Relaxed point defects in WIrRu2 (P4/mmm)

Each is one defect in a periodic cell, named by the atoms that it adds and removes. Nearby atoms may have rearranged, and its site needn't be the most stable one. Unless it was free, the lattice is the bulk crystal's, which may come from another functional.

One W vacancy (Ir12Ru24W11), relaxed in r2SCAN:
47
Lattice="-3.8486 -3.8486 7.665 -3.8486 -7.6972 -3.8325 7.6972 -3.8486 -3.8325" pbc="T T T"
Ru 3.847 -9.611 -5.752
W 3.875 -7.7 -3.868
Ir -1.911 -9.633 -3.832
Ir 1.924 -9.618 -3.828
W -0.03 -7.693 -3.827
Ir 1.924 -5.773 -3.833
Ir 5.76 -5.786 -3.832
Ru 0 -13.466 -1.914
Ru 1.935 -11.539 -1.917
Ru 0.007 -9.616 -1.906
Ru -1.919 -7.699 -1.921
Ru 1.938 -7.696 -1.922
Ru 0.006 -5.776 -1.905
Ru 3.843 -5.778 -1.909
Ru 1.922 -3.856 -1.923
Ru -1.924 -3.849 -1.916
Ru 5.763 -3.847 -1.918
Ru 3.849 -1.924 -1.916
W -0.004 -11.587 -0.004
W -3.851 -11.544 0.002
Ir -1.919 -9.62 0.004
Ir 1.92 -9.619 -0.003
W -3.845 -7.694 -0.033
W 0 -7.697 0
W 3.845 -7.701 0.033
Ir -1.92 -5.775 0.003
Ir 1.919 -5.775 -0.004
W 3.851 -3.85 -0.002
W 0.004 -3.808 0.004
Ru -5.763 -11.547 1.918
Ru -1.922 -11.539 1.923
Ru -3.843 -9.616 1.909
Ru -0.006 -9.619 1.905
Ru -1.938 -7.698 1.922
Ru 1.919 -7.695 1.921
Ru -3.849 -5.773 1.916
Ru -0.007 -5.778 1.906
Ru -1.935 -3.856 1.917
Ru 1.924 -3.849 1.916
Ru 0 -1.929 1.914
Ir -5.76 -9.609 3.832
W 0.03 -7.701 3.827
Ir -1.924 -5.776 3.828
Ir 1.911 -5.761 3.832
Ir -1.924 -1.924 3.833
W -3.875 -7.695 3.868
Ru -3.847 -5.784 5.752

One Ru vacancy (Ir12Ru23W12), relaxed in r2SCAN:
47
Lattice="-3.8486 -3.8486 7.665 -3.8486 -7.6972 -3.8325 7.6972 -3.8486 -3.8325" pbc="T T T"
W 3.844 -11.516 -7.644
Ru 0.016 -9.625 -5.753
Ru 1.925 -11.535 -5.748
W 3.853 -7.727 -3.853
Ir 1.916 -9.62 -3.831
W 0 -7.697 -3.833
Ir 1.928 -5.771 -3.83
Ir 5.773 -5.773 -3.833
Ru -0.001 -13.473 -1.895
Ru 1.924 -11.546 -1.916
Ru -3.847 -9.603 -1.914
Ru -0.003 -9.624 -1.911
Ru 3.849 -9.618 -1.937
Ru -1.923 -7.687 -1.919
Ru 1.932 -7.693 -1.917
Ru -0.016 -5.769 -1.912
Ru 3.865 -5.774 -1.936
Ru -1.925 -3.859 -1.917
Ru 1.924 -3.849 -1.916
W 0 -11.572 0.016
Ir -1.924 -9.622 0
Ir 1.928 -9.62 0
W -3.849 -7.671 -0.016
W 0.008 -7.704 0.006
W 3.849 -7.697 0
Ir -1.913 -5.776 0.003
Ir 1.936 -5.772 -0.007
Ir 5.77 -5.775 0
W 0.002 -3.846 0.007
W 3.842 -3.848 0.005
Ir 1.92 -1.926 -0.002
Ru -1.926 -11.556 1.919
Ru -3.845 -9.619 1.911
Ru -0.001 -9.641 1.914
Ru -1.921 -7.701 1.921
Ru 1.919 -7.697 1.914
Ru 0 -5.773 1.916
Ru -1.919 -3.849 1.919
Ru 1.921 -3.845 1.911
Ir -5.765 -9.623 3.831
W -3.842 -7.698 3.828
W -0.002 -7.7 3.826
Ir -1.936 -5.774 3.839
Ir 1.913 -5.77 3.829
W -0.008 -3.842 3.827
Ru -1.932 -3.853 5.75
Ru -3.865 -5.771 5.768

One Ir vacancy (Ir11Ru24W12), relaxed in r2SCAN:
47
Lattice="-3.8486 -3.8486 7.665 -3.8486 -7.6972 -3.8325 7.6972 -3.8486 -3.8325" pbc="T T T"
Ru 3.861 -9.625 -5.76
Ir -1.924 -9.616 -3.829
Ir 1.925 -9.623 -3.834
W -0.026 -7.671 -3.834
W 3.845 -7.695 -3.822
Ir 5.79 -5.775 -3.849
Ru 0.016 -13.465 -1.901
Ru 1.929 -11.559 -1.903
Ru 0 -9.622 -1.916
Ru 3.851 -9.611 -1.915
Ru -1.929 -7.684 -1.929
Ru 1.939 -7.7 -1.918
Ru -0.016 -5.778 -1.931
Ru 3.857 -5.775 -1.923
Ru 1.932 -3.85 -1.913
Ru 5.77 -3.855 -1.92
Ru 3.848 -1.934 -1.914
Ir -1.919 -13.472 -0.001
W 0.026 -11.572 0.001
Ir -5.777 -9.624 0.019
Ir -1.925 -9.62 0.002
Ir 1.924 -9.627 -0.003
W -3.849 -7.697 0
W 0.004 -7.703 0.018
W 3.84 -7.699 -0.007
Ir -1.92 -5.77 -0.019
Ir 1.924 -5.773 0
W 0.009 -3.847 0.007
W 3.845 -3.843 -0.018
Ru -5.772 -11.528 1.936
Ru -1.924 -11.546 1.916
Ru -3.861 -9.618 1.928
Ru 0.001 -9.612 1.914
Ru -1.921 -7.691 1.92
Ru 1.917 -7.695 1.913
Ru -0.008 -5.771 1.923
Ru -1.924 -3.849 1.916
Ru 1.909 -3.846 1.918
Ru -0.002 -1.935 1.915
W -7.663 -11.514 3.825
Ir -1.93 -9.619 3.833
W -3.883 -7.73 3.84
W 0 -7.697 3.833
Ir -1.942 -5.771 3.849
W 0.004 -3.85 3.822
Ru -5.774 -7.716 5.729
Ru -3.849 -5.773 5.749
